Relaxed structures from a DFT study of an O vacancy holding one H in amorphous In-Ga oxide (In:Ga = 2:1)

They can include metastable forms and reference structures, such as a clean host or a free molecule. Learned potentials proposed many of the starting structures, and made any amorphous part.

A periodic cell (Ga24HIn48O107, charge +1), relaxed in HSE06:
180
Lattice="13.2072 0 0 0 13.2072 0 0 0 13.2072" pbc="T T T"
Ga 12.65 7.636 0.088
O 4.357 11.93 0.09
O 12.991 0.877 0.211
O 4.854 7.653 0.236
Ga 1.576 0.287 0.26
O 12.964 3.844 0.287
In 5.463 5.659 0.292
O 0.713 8.961 0.357
O 9.737 11.31 0.367
In 1.685 5.096 0.477
O 3.839 4.213 0.623
Ga 11.402 4.721 0.764
In 11.24 12.735 0.855
O 10.047 1.178 1.085
O 6.64 9.778 1.149
In 7.865 11.472 1.247
In 7.05 2.833 1.387
O 12.052 6.366 1.391
O 2.274 6.876 1.465
Ga 3.518 11.229 1.492
O 1.781 11.953 1.451
O 6.794 4.866 1.655
In 0.135 10.541 1.665
O 5.276 1.748 1.752
O 8.724 7.429 1.77
O 1.901 1.347 1.896
O 3.557 9.431 1.878
In 13.159 2.478 1.963
In 3.421 2.939 2.278
O 1.463 4.014 2.316
O 11.215 3.803 2.363
In 5.506 8.815 2.488
O 12.012 11.79 2.535
O 7.208 12.823 2.695
Ga 9.304 8.854 2.826
O 8.847 10.565 2.929
In 10.098 1.965 3.03
O 8.165 2.684 3.077
In 7.698 6.122 3.09
Ga 11.519 6.718 3.07
O 3.968 12.147 3.101
Ga 2.373 0.084 3.213
O 12.052 1.312 3.197
O 5.741 6.943 3.246
In 2.332 8.229 3.201
O 11.075 8.491 3.198
O 0.606 9.301 3.224
In 5.569 0.576 3.51
O 3.558 1.401 3.935
O 3.678 4.182 3.978
O 10.041 5.888 4.015
In 1.456 5.093 4.143
O 6.168 9.899 4.161
O 12.764 6.109 4.253
In 8.233 12.019 4.318
O 8.435 8.043 4.362
O 1.107 12.819 4.436
In 12.09 12.814 4.4
O 9.754 0.213 4.513
O 2.77 6.704 4.53
In 12.412 9.227 4.732
O 3.269 9.53 4.708
O 0.121 3.472 4.788
In 11.453 4.377 4.848
In 4.731 5.906 4.765
O 5.972 2.13 4.994
In 7.841 3.141 5.048
O 7.103 5.102 4.974
In 4.668 11.115 5.009
O 9.977 2.949 5.183
O 11.597 10.976 5.345
O 6.372 12.727 5.267
Ga 9.746 7.157 5.368
Ga 7.319 9.21 5.412
In 3.972 2.765 5.57
O 0.719 8.376 5.941
O 8.422 10.662 5.949
O 11.18 8.029 6.036
In 1.863 0.169 6.243
Ga 2.357 9.121 6.217
O 3.77 12.64 6.211
O 11.985 0.539 6.334
In 9.945 1.018 6.465
O 2.148 2.212 6.466
Ga 0.771 3.389 6.497
O 4.305 4.645 6.546
O 1.274 5.202 6.472
O 5.63 6.992 6.492
Ga 6.253 0.931 6.566
Ga 7.068 5.911 6.718
H 7.369 8.452 6.739
O 8.847 6.423 6.791
O 7.933 1.94 6.871
O 11.598 5.257 6.922
O 5.415 10.397 6.894
In 12.933 6.902 6.976
In 10.48 10.599 7.022
O 2.055 10.666 7.189
O 4.902 1.991 7.438
In 2.896 6.057 7.415
O 3.361 8.121 7.475
O 9.449 12.33 7.743
In 7.458 11.344 7.832
O 12.884 2.969 7.891
In 3.925 11.485 7.96
O 6.196 12.947 8.047
In 5.459 8.586 8.074
O 12.321 10.29 8.116
O 1.002 13.038 8.077
O 6.99 4.864 8.245
In 12.457 0.998 8.333
Ga 0.643 11.239 8.313
O 9.971 9.088 8.415
O 10.286 1.712 8.46
In 5.084 3.843 8.463
Ga 11.764 4.284 8.501
In 9.925 6.877 8.465
O 1.301 7.072 8.603
In 8.504 2.882 8.84
O 7.172 9.548 8.784
O 11.882 7.292 8.895
O 3.607 5.144 9.111
O 10.058 4.522 9.215
In 5.135 0.958 9.412
In 2.407 8.771 9.411
O 4.163 9.926 9.389
Ga 11.723 9.178 9.497
O 6.492 2.588 9.595
O 3.486 12.707 9.607
O 11.947 12.766 9.717
O 5.519 7.205 9.767
O 1.42 10.537 9.792
In 9.851 13.078 9.84
O 12.671 4.788 10.037
In 8.697 9.444 10.138
O 3.724 2.397 10.19
O 8.862 7.139 10.19
O 8.299 11.703 10.152
In 7.119 6.017 10.348
In 0.282 6.678 10.371
O 0.284 1.646 10.487
Ga 4.063 6.266 10.476
In 2.254 0.894 10.561
O 8.659 1.522 10.71
O 10.648 10.136 10.708
O 8.093 4.247 10.838
O 13.008 8.687 10.821
O 2.741 7.39 11.043
Ga 9.927 4.399 11.145
O 5.564 13.015 11.065
In 4.174 11.185 11.19
Ga 12.579 0.217 11.424
Ga 7.213 2.631 11.405
Ga 7.065 11.991 11.45
In 0.005 3.427 11.487
O 4.925 5.018 11.517
O 6.093 10.392 11.455
In 0.721 10.4 11.75
O 1.08 12.593 11.726
O 10.948 3.017 11.753
O 10.765 0.195 11.892
Ga 3.842 3.361 11.903
O 2.036 3.988 11.901
O 8.54 9.123 12.203
O 2.758 10.025 12.162
O 5.611 2.542 12.366
O 0.371 6.33 12.403
O 7.152 6.674 12.41
Ga 9.777 1.699 12.492
Ga 10.626 10.12 12.537
O 3.005 1.163 12.569
In 6.468 8.739 12.572
O 10.259 5.448 12.652
In 9.189 7.243 12.896
O 8.247 2.687 12.984
O 12.316 11.05 12.97
O 7.209 12.854 13.047
In 5.169 0.59 13.068
O 10.993 8.383 13.101
In 2.815 8.218 13.157

A periodic cell (Ga24HIn48O107, charge +1), relaxed in r2SCAN:
180
Lattice="13.2072 0 0 0 13.2072 0 0 0 13.2072" pbc="T T T"
O 12.898 0.857 0.103
Ga 12.641 7.627 0.171
Ga 1.515 0.383 0.279
In 5.444 5.666 0.347
O 4.811 7.671 0.284
O 0.703 8.993 0.312
O 12.904 3.802 0.384
O 9.788 11.403 0.356
In 1.631 5.097 0.488
O 3.785 4.212 0.639
Ga 11.352 4.721 0.819
O 6.47 9.919 0.953
In 11.243 12.866 0.964
O 9.899 1.226 1.081
In 7.873 11.466 1.169
In 7.101 2.822 1.403
Ga 3.558 11.266 1.448
O 12.047 6.358 1.462
O 2.206 6.88 1.49
O 1.805 12.021 1.461
O 5.298 1.727 1.722
O 6.762 4.84 1.704
In 0.179 10.576 1.66
O 8.775 7.426 1.775
O 3.488 9.469 1.802
O 1.763 1.397 1.939
In 3.396 2.876 2.228
In 13.113 2.644 2.256
In 5.5 8.847 2.341
O 1.46 4.086 2.366
O 11.163 3.836 2.472
O 11.975 11.713 2.545
O 7.233 12.769 2.692
O 8.848 10.525 2.836
Ga 9.32 8.827 2.865
O 11.932 1.188 3.043
In 9.978 1.929 3.098
In 7.735 6.135 3.073
Ga 11.533 6.704 3.143
O 5.734 6.972 3.103
O 4.006 12.137 3.054
Ga 2.354 0.048 3.159
O 8.089 2.75 3.204
In 2.378 8.238 3.21
O 0.631 9.281 3.179
O 11.083 8.474 3.291
In 5.598 0.545 3.478
O 3.546 1.353 3.893
O 3.68 4.093 3.934
O 10.062 5.907 4.12
O 6.183 9.858 4.087
In 1.445 5.149 4.169
In 8.187 11.816 4.327
O 12.768 6.144 4.365
O 8.426 8.011 4.382
O 1.082 12.767 4.379
In 12.054 12.768 4.385
O 9.734 0.06 4.466
In 4.781 5.777 4.498
O 2.854 6.679 4.495
O 0.048 3.419 4.695
In 12.514 9.246 4.737
O 3.291 9.54 4.69
In 11.378 4.365 4.929
O 7.005 5.274 4.92
O 5.961 2.061 4.996
In 4.713 11.077 4.981
O 9.942 2.877 5.253
In 7.781 3.176 5.272
O 6.375 12.602 5.279
Ga 9.816 7.277 5.398
O 11.608 10.951 5.354
Ga 7.033 8.903 5.482
In 3.989 2.747 5.552
O 0.835 8.317 5.898
O 8.32 10.338 6.006
O 11.233 8.165 6.11
In 1.874 0.131 6.171
Ga 2.486 9.041 6.248
O 3.805 12.629 6.163
O 12.008 0.533 6.292
In 9.934 0.848 6.432
O 2.149 2.187 6.397
Ga 0.736 3.315 6.413
O 4.454 4.81 6.412
O 1.302 5.115 6.432
Ga 6.195 0.835 6.551
Ga 7.276 5.927 6.717
O 7.946 1.533 6.852
O 8.954 6.636 6.879
O 11.624 5.282 6.962
In 12.967 6.931 6.986
O 5.523 10.307 6.953
In 10.489 10.401 6.988
O 3.651 7.943 7.234
O 2.123 10.592 7.194
O 7.486 4.112 7.273
O 4.93 2.074 7.406
In 2.907 6.007 7.4
In 7.429 11.369 7.717
O 9.465 12.181 7.679
O 12.846 2.927 7.807
In 3.985 11.501 7.94
O 1.009 13.019 7.999
H 7.975 8.852 8.063
O 12.381 10.194 8.071
O 6.028 12.869 8.073
In 5.416 4.087 8.223
Ga 0.665 11.221 8.248
In 12.468 0.955 8.334
O 6.375 6.342 8.289
In 5.417 8.463 8.3
O 10.303 1.606 8.454
Ga 11.832 4.271 8.524
O 10.003 9.015 8.524
In 10.003 6.753 8.639
O 1.417 7.132 8.557
In 8.51 2.781 8.703
O 7.382 9.327 8.674
O 11.975 7.251 8.961
O 3.829 5.223 9.07
O 10.125 4.553 9.25
O 4.103 9.869 9.325
In 5.055 1.113 9.374
O 6.45 2.751 9.521
Ga 11.843 9.132 9.508
O 3.475 12.735 9.579
In 2.289 8.848 9.663
O 11.972 12.681 9.723
O 1.451 10.748 9.797
In 9.86 13.076 9.807
O 12.825 4.717 10.004
O 8.291 11.67 10.065
O 3.608 2.404 10.237
In 8.854 9.525 10.265
In 7.064 6.222 10.435
In 0.434 6.583 10.397
O 8.955 7.176 10.382
O 5.407 7.591 10.392
O 0.211 1.623 10.459
In 2.211 0.896 10.581
O 8.554 1.572 10.626
Ga 4.05 6.269 10.56
O 8.025 4.38 10.744
O 0.084 8.7 10.682
O 10.828 10.105 10.778
O 5.573 13.132 11.002
O 2.577 7.213 11.105
In 4.143 11.253 11.109
Ga 9.84 4.433 11.182
O 6.091 10.458 11.228
Ga 7.16 2.759 11.338
Ga 12.535 0.188 11.444
Ga 7.043 12.064 11.361
In 13.129 3.367 11.564
O 4.895 5.016 11.582
O 10.891 3.039 11.733
In 0.731 10.482 11.739
O 10.671 0.229 11.825
O 1.141 12.631 11.763
Ga 3.78 3.359 11.926
O 1.962 4.012 11.906
O 2.778 9.873 11.918
O 5.591 2.582 12.333
O 8.458 9.213 12.259
O 0.244 6.291 12.443
In 6.319 8.755 12.388
Ga 9.704 1.712 12.463
O 7.143 6.707 12.519
Ga 10.741 10.201 12.619
O 2.984 1.266 12.651
O 10.219 5.455 12.711
O 8.231 2.804 12.915
In 9.176 7.305 12.882
In 5.166 0.626 13.022
O 12.374 11.151 12.978
O 7.216 12.879 12.985
O 11.013 8.432 13.136
In 2.775 8.207 13.173
O 4.28 11.953 13.174

A periodic cell (Ga24HIn48O107, charge +1), relaxed in HSE06:
180
Lattice="13.2072 0 0 0 13.2072 0 0 0 13.2072" pbc="T T T"
O 4.304 11.93 0.001
O 12.921 0.907 0.244
Ga 12.648 7.625 0.156
Ga 1.518 0.331 0.31
O 12.916 3.844 0.299
In 5.441 5.678 0.343
O 4.804 7.668 0.253
O 0.692 9 0.316
O 9.745 11.374 0.339
In 1.644 5.093 0.492
O 3.804 4.205 0.656
Ga 11.357 4.732 0.774
In 11.203 12.817 0.911
O 6.521 9.841 0.983
O 9.951 1.231 1.099
In 7.848 11.44 1.19
In 7.086 2.834 1.413
O 12.047 6.358 1.436
O 2.194 6.889 1.453
Ga 3.536 11.255 1.464
O 1.784 11.968 1.451
O 5.301 1.722 1.732
O 6.766 4.852 1.682
In 0.145 10.568 1.671
O 8.774 7.409 1.782
O 3.496 9.453 1.813
O 1.827 1.35 1.95
In 13.08 2.516 2.017
In 3.386 2.865 2.232
O 1.42 4.009 2.325
O 11.173 3.804 2.376
In 5.485 8.847 2.369
O 11.984 11.773 2.526
O 7.178 12.708 2.715
O 8.843 10.505 2.844
Ga 9.323 8.809 2.873
In 10.003 1.959 3.096
In 7.702 6.146 3.067
Ga 11.546 6.68 3.125
O 5.706 6.963 3.107
O 3.982 12.128 3.07
Ga 2.369 0.043 3.202
O 11.957 1.278 3.174
O 8.09 2.724 3.191
In 2.344 8.232 3.195
O 0.612 9.29 3.188
O 11.085 8.449 3.288
In 5.59 0.541 3.494
O 3.563 1.343 3.938
O 3.662 4.08 3.933
In 1.422 5.084 4.135
O 10.103 5.872 4.111
O 6.154 9.821 4.119
O 12.792 6.123 4.324
In 8.179 11.805 4.326
O 2.811 6.64 4.417
O 8.445 7.978 4.378
O 1.083 12.787 4.408
In 12.044 12.779 4.382
O 9.704 0.054 4.464
In 4.739 5.779 4.494
In 12.501 9.226 4.747
O 3.27 9.528 4.686
O 0.087 3.458 4.797
In 11.414 4.344 4.935
O 7.003 5.273 4.906
O 5.965 2.066 4.996
In 4.7 11.054 5.007
O 9.935 2.898 5.232
In 7.782 3.187 5.249
O 11.594 10.938 5.335
O 6.359 12.601 5.3
Ga 9.843 7.235 5.381
Ga 7.043 8.847 5.489
In 4.003 2.763 5.558
O 0.832 8.316 5.899
O 8.304 10.338 5.982
O 11.252 8.123 6.096
In 1.89 0.198 6.169
Ga 2.497 9 6.247
O 3.754 12.571 6.192
O 11.941 0.504 6.294
In 9.893 0.848 6.413
O 2.177 2.229 6.44
O 4.456 4.816 6.403
Ga 0.77 3.371 6.496
O 1.32 5.165 6.496
Ga 6.196 0.852 6.557
Ga 7.285 5.945 6.701
O 7.936 1.554 6.835
O 8.991 6.583 6.86
O 11.664 5.268 6.953
In 12.993 6.918 6.978
O 5.485 10.333 6.982
In 10.473 10.449 6.982
O 3.712 7.902 7.168
O 7.485 4.114 7.255
O 2.146 10.482 7.29
O 4.936 2.084 7.412
In 2.931 6.012 7.442
In 7.382 11.376 7.645
O 9.406 12.185 7.674
O 12.858 2.916 7.856
O 0.973 12.997 7.942
In 3.957 11.49 7.975
H 7.968 8.906 8.057
O 12.354 10.245 8.072
O 6.032 12.892 8.08
In 5.443 4.095 8.204
Ga 0.675 11.206 8.233
In 12.437 0.942 8.283
O 6.391 6.323 8.283
In 5.425 8.466 8.284
O 10.265 1.619 8.424
Ga 11.837 4.284 8.523
O 9.998 9.043 8.491
In 10.017 6.787 8.611
O 1.455 7.191 8.57
In 8.493 2.783 8.68
O 7.376 9.378 8.666
O 11.986 7.277 8.93
O 3.865 5.216 9.082
O 10.145 4.582 9.251
In 5.059 1.113 9.389
O 4.109 9.857 9.353
O 6.455 2.753 9.519
Ga 11.841 9.149 9.484
O 3.471 12.724 9.617
In 2.277 8.903 9.677
O 11.915 12.772 9.725
O 1.408 10.785 9.823
In 9.825 13.125 9.816
O 12.871 4.765 9.964
O 8.329 11.688 10.139
In 8.859 9.545 10.242
O 3.617 2.38 10.268
O 8.948 7.197 10.322
In 7.092 6.237 10.414
In 0.449 6.633 10.381
O 5.438 7.585 10.364
O 0.25 1.65 10.504
In 2.226 0.883 10.639
O 8.577 1.598 10.62
Ga 4.072 6.293 10.556
O 8.025 4.388 10.749
O 0.079 8.723 10.669
O 10.828 10.087 10.771
O 5.581 13.125 11.011
O 2.607 7.251 11.093
In 4.162 11.241 11.142
Ga 9.843 4.443 11.157
Ga 7.174 2.761 11.339
O 6.094 10.452 11.274
Ga 12.524 0.254 11.43
Ga 7.047 12.059 11.391
In 13.187 3.434 11.505
O 4.892 5.036 11.594
O 10.9 3.066 11.729
In 0.698 10.491 11.756
O 1.044 12.649 11.793
O 10.702 0.26 11.877
Ga 3.821 3.395 11.912
O 2.005 4.022 11.918
O 2.749 9.906 11.934
O 8.481 9.186 12.227
O 5.596 2.569 12.325
O 0.272 6.313 12.415
In 6.343 8.741 12.4
Ga 9.74 1.758 12.498
O 7.151 6.71 12.501
Ga 10.702 10.167 12.608
O 2.978 1.179 12.662
O 10.216 5.472 12.678
O 8.219 2.774 12.932
In 9.173 7.299 12.896
In 5.161 0.617 13.03
O 12.333 11.119 13.001
O 7.185 12.856 13.022
O 11.009 8.413 13.129
In 2.773 8.216 13.155

A periodic cell (Ga24HIn48O107, charge +1), relaxed in r2SCAN:
180
Lattice="13.2072 0 0 0 13.2072 0 0 0 13.2072" pbc="T T T"
O 4.237 11.961 0.004
Ga 12.636 7.623 0.141
O 12.93 0.909 0.231
Ga 1.542 0.355 0.311
O 12.889 3.835 0.324
O 4.812 7.666 0.302
O 0.692 8.997 0.309
O 9.735 11.402 0.345
In 5.451 5.66 0.361
In 1.623 5.099 0.479
O 3.784 4.213 0.65
Ga 11.345 4.735 0.82
In 11.202 12.839 0.94
O 6.481 9.895 0.979
O 9.937 1.259 1.09
In 7.842 11.468 1.207
In 7.098 2.812 1.421
O 12.062 6.364 1.45
O 2.177 6.873 1.5
Ga 3.527 11.247 1.479
O 1.776 11.98 1.476
O 6.744 4.824 1.734
In 0.131 10.569 1.671
O 5.281 1.731 1.752
O 8.743 7.435 1.781
O 3.472 9.447 1.828
O 1.817 1.349 1.965
In 13.087 2.527 2.052
In 3.381 2.859 2.229
O 1.423 4.02 2.32
In 5.489 8.82 2.346
O 11.176 3.826 2.45
O 11.957 11.748 2.556
O 7.235 12.79 2.72
Ga 9.282 8.829 2.881
O 8.838 10.534 2.86
O 11.945 1.246 3.141
In 9.979 1.931 3.118
In 7.734 6.125 3.084
Ga 11.534 6.717 3.128
O 5.72 6.944 3.102
O 3.991 12.125 3.075
Ga 2.36 0.03 3.217
O 8.085 2.743 3.222
In 2.342 8.214 3.229
O 11.064 8.486 3.244
O 0.616 9.294 3.192
In 5.597 0.559 3.509
O 3.629 4.061 3.949
O 3.549 1.333 3.951
In 1.43 5.1 4.126
O 10.061 5.904 4.086
O 6.149 9.836 4.094
O 12.78 6.158 4.342
O 8.401 8.007 4.408
In 8.19 11.839 4.352
O 1.08 12.754 4.429
In 12.048 12.786 4.407
O 9.729 0.078 4.492
In 4.78 5.711 4.463
O 2.848 6.639 4.485
O 0.086 3.451 4.744
In 12.445 9.268 4.704
O 3.258 9.537 4.715
In 11.39 4.34 4.874
O 6.996 5.266 4.938
O 5.964 2.077 5.026
In 4.703 11.084 4.981
O 9.937 2.883 5.268
In 7.785 3.182 5.295
O 11.554 10.962 5.348
O 6.347 12.615 5.281
Ga 9.793 7.24 5.396
Ga 7.037 8.96 5.524
In 3.987 2.731 5.581
O 0.783 8.339 5.862
O 8.316 10.372 5.991
O 11.211 8.151 6.075
In 1.863 0.177 6.211
H 4.375 7.989 6.232
Ga 2.344 9.16 6.236
O 3.765 12.602 6.184
O 12.001 0.517 6.332
O 4.448 4.809 6.426
In 9.926 0.839 6.467
O 2.152 2.227 6.46
Ga 0.737 3.358 6.458
O 1.272 5.174 6.489
Ga 6.208 0.823 6.575
Ga 7.257 5.933 6.744
O 7.945 1.54 6.879
O 11.611 5.267 6.905
O 8.967 6.556 6.866
In 12.954 6.905 6.909
O 5.498 10.251 6.907
O 3.773 7.961 7.001
In 10.464 10.399 6.999
O 7.447 4.115 7.312
O 2.109 10.595 7.304
O 4.931 2.052 7.433
In 2.919 5.995 7.412
O 9.467 12.175 7.719
O 12.833 2.939 7.827
In 7.448 11.31 7.793
In 4.028 11.497 7.954
O 12.387 10.243 8.069
O 6.022 12.83 8.079
O 1.022 13.072 8.051
In 5.41 4.057 8.252
O 6.371 6.383 8.317
Ga 0.636 11.288 8.326
In 12.454 0.982 8.357
O 10.29 1.61 8.485
Ga 11.83 4.314 8.494
O 1.577 7.269 8.527
In 5.59 8.538 8.469
O 10.091 8.99 8.53
In 10.016 6.801 8.615
In 8.514 2.798 8.737
O 7.373 9.474 8.756
O 12.048 7.235 8.891
O 3.851 5.249 9.083
O 10.147 4.588 9.244
O 4.107 9.851 9.327
In 5.069 1.088 9.398
Ga 11.849 9.144 9.482
O 6.459 2.721 9.551
O 3.481 12.721 9.605
In 2.283 8.929 9.774
O 11.986 12.71 9.755
In 9.873 13.079 9.848
O 12.901 4.756 9.926
O 1.428 10.828 9.872
O 3.626 2.403 10.249
In 8.829 9.503 10.202
O 8.335 11.713 10.171
In 0.484 6.62 10.345
In 7.092 6.212 10.447
O 8.996 7.131 10.395
O 0.228 1.652 10.49
O 5.428 7.591 10.465
In 2.218 0.9 10.594
Ga 4.061 6.276 10.592
O 8.582 1.576 10.688
O 8.039 4.357 10.72
O 0.094 8.716 10.661
O 10.817 10.101 10.765
O 5.575 13.132 11.038
O 2.587 7.21 11.144
In 4.143 11.271 11.149
Ga 9.853 4.471 11.164
O 6.065 10.482 11.316
Ga 7.173 2.752 11.371
Ga 7.054 12.07 11.417
Ga 12.549 0.241 11.47
In 13.146 3.441 11.509
O 4.911 5.009 11.589
O 10.907 3.066 11.69
In 0.681 10.501 11.782
O 1.102 12.662 11.815
O 10.719 0.259 11.883
Ga 3.796 3.363 11.938
O 1.983 4.029 11.897
O 2.757 9.871 11.915
O 8.484 9.204 12.234
O 5.604 2.583 12.368
O 0.239 6.298 12.397
In 6.342 8.747 12.405
Ga 9.724 1.761 12.469
O 7.154 6.691 12.533
Ga 10.661 10.183 12.596
O 2.986 1.264 12.659
O 10.214 5.459 12.715
O 8.246 2.843 12.946
In 9.181 7.306 12.887
O 12.315 11.142 13.005
O 7.182 12.899 13.045
In 5.154 0.626 13.054
O 11.008 8.431 13.134
In 2.773 8.208 13.196

A periodic cell (Ga24HIn48O107, charge +1), relaxed in HSE06:
180
Lattice="13.2072 0 0 0 13.2072 0 0 0 13.2072" pbc="T T T"
O 4.267 11.939 0.037
Ga 12.646 7.619 0.131
Ga 1.52 0.328 0.337
O 12.93 0.919 0.298
O 12.904 3.844 0.298
O 4.814 7.671 0.283
O 0.688 8.998 0.314
O 9.716 11.376 0.336
In 5.447 5.678 0.357
In 1.63 5.095 0.485
O 3.8 4.205 0.666
Ga 11.36 4.739 0.797
In 11.183 12.806 0.895
O 6.554 9.821 1.006
O 9.966 1.249 1.104
In 7.836 11.449 1.218
In 7.08 2.829 1.422
O 12.074 6.36 1.438
O 2.176 6.883 1.467
Ga 3.506 11.252 1.498
O 1.757 11.954 1.465
O 6.749 4.842 1.709
In 0.109 10.564 1.674
O 5.285 1.726 1.759
O 8.764 7.413 1.781
O 3.484 9.445 1.833
O 1.837 1.334 1.981
In 13.065 2.489 2
In 3.376 2.853 2.231
O 1.413 3.996 2.309
O 11.182 3.814 2.407
In 5.48 8.833 2.365
O 11.973 11.798 2.536
O 7.174 12.718 2.74
Ga 9.302 8.814 2.873
O 8.842 10.516 2.863
In 9.977 1.932 3.114
In 7.705 6.145 3.068
Ga 11.555 6.703 3.12
O 5.703 6.949 3.098
O 3.962 12.122 3.097
Ga 2.363 0.041 3.245
O 11.95 1.317 3.235
O 8.071 2.71 3.208
In 2.325 8.221 3.208
O 11.08 8.471 3.239
O 0.611 9.311 3.203
In 5.591 0.557 3.52
O 3.639 4.059 3.942
O 3.561 1.334 3.975
In 1.425 5.083 4.106
O 10.105 5.88 4.08
O 6.128 9.81 4.122
O 12.808 6.154 4.324
In 8.171 11.81 4.349
O 2.827 6.627 4.425
O 8.428 7.978 4.385
O 1.074 12.788 4.449
In 12.032 12.793 4.4
O 9.687 0.066 4.484
In 4.759 5.724 4.455
In 12.441 9.256 4.714
O 3.253 9.525 4.713
O 0.105 3.484 4.792
In 11.399 4.313 4.867
O 6.997 5.27 4.913
O 5.959 2.082 5.027
In 4.699 11.067 5.011
O 9.913 2.897 5.241
In 7.774 3.2 5.273
O 11.544 10.951 5.335
O 6.334 12.618 5.3
Ga 9.812 7.206 5.378
Ga 7.041 8.878 5.513
In 3.996 2.751 5.578
O 0.777 8.343 5.882
O 8.29 10.348 5.97
O 11.229 8.108 6.052
In 1.886 0.218 6.205
Ga 2.36 9.127 6.233
O 3.735 12.563 6.21
O 11.921 0.502 6.32
H 4.418 7.97 6.263
In 9.87 0.837 6.444
O 4.445 4.831 6.417
O 2.166 2.255 6.461
Ga 0.754 3.394 6.498
O 1.293 5.199 6.531
Ga 6.2 0.841 6.582
Ga 7.251 5.986 6.721
O 7.925 1.577 6.864
O 11.644 5.227 6.892
O 8.995 6.524 6.851
In 12.949 6.882 6.872
O 3.786 7.943 7.001
O 5.456 10.284 6.951
In 10.449 10.446 6.997
O 7.434 4.146 7.297
O 4.924 2.07 7.437
O 2.133 10.519 7.356
In 2.934 5.996 7.455
In 7.394 11.307 7.719
O 9.401 12.179 7.698
O 12.85 2.925 7.854
In 4.003 11.494 7.989
O 0.976 13.042 7.984
O 12.363 10.277 8.064
O 6.021 12.858 8.086
In 5.435 4.064 8.225
In 12.421 0.965 8.298
O 6.396 6.412 8.318
Ga 0.653 11.261 8.295
O 10.248 1.624 8.45
Ga 11.839 4.312 8.499
In 5.606 8.56 8.484
O 10.089 9.009 8.497
In 10.025 6.823 8.592
O 1.617 7.28 8.562
In 8.498 2.816 8.714
O 7.355 9.539 8.781
O 12.056 7.243 8.851
O 3.9 5.244 9.09
O 10.163 4.6 9.246
In 5.07 1.094 9.414
O 4.116 9.853 9.365
O 6.462 2.731 9.545
Ga 11.853 9.146 9.455
O 3.474 12.717 9.641
O 11.926 12.786 9.74
In 2.285 8.953 9.78
In 9.834 13.135 9.849
O 12.923 4.774 9.917
O 1.389 10.83 9.875
In 8.844 9.533 10.178
O 8.378 11.73 10.241
O 3.632 2.379 10.288
In 0.492 6.641 10.333
O 9.002 7.146 10.349
In 7.123 6.234 10.427
O 0.261 1.667 10.522
O 5.456 7.589 10.459
Ga 4.084 6.293 10.592
O 0.091 8.716 10.644
In 2.23 0.891 10.656
O 8.598 1.611 10.678
O 8.04 4.371 10.727
O 10.829 10.072 10.756
O 5.582 13.125 11.044
O 2.616 7.233 11.143
Ga 9.858 4.47 11.152
In 4.159 11.263 11.182
Ga 12.536 0.275 11.438
Ga 7.182 2.759 11.369
O 6.069 10.478 11.364
Ga 7.059 12.064 11.438
In 13.18 3.468 11.494
O 4.902 5.023 11.61
O 10.914 3.08 11.702
In 0.658 10.498 11.783
O 1.035 12.663 11.827
O 10.731 0.28 11.906
Ga 3.824 3.389 11.939
O 2.007 4.025 11.919
O 2.735 9.893 11.922
O 8.514 9.181 12.202
O 5.608 2.57 12.361
O 0.258 6.306 12.379
In 6.372 8.737 12.417
Ga 9.745 1.785 12.496
O 7.166 6.697 12.517
Ga 10.634 10.15 12.583
O 2.977 1.194 12.685
O 10.217 5.462 12.698
In 9.188 7.297 12.891
O 8.235 2.817 12.958
O 12.292 11.104 13.014
In 5.154 0.616 13.061
O 11.011 8.41 13.13
O 7.162 12.878 13.071
In 2.779 8.216 13.178
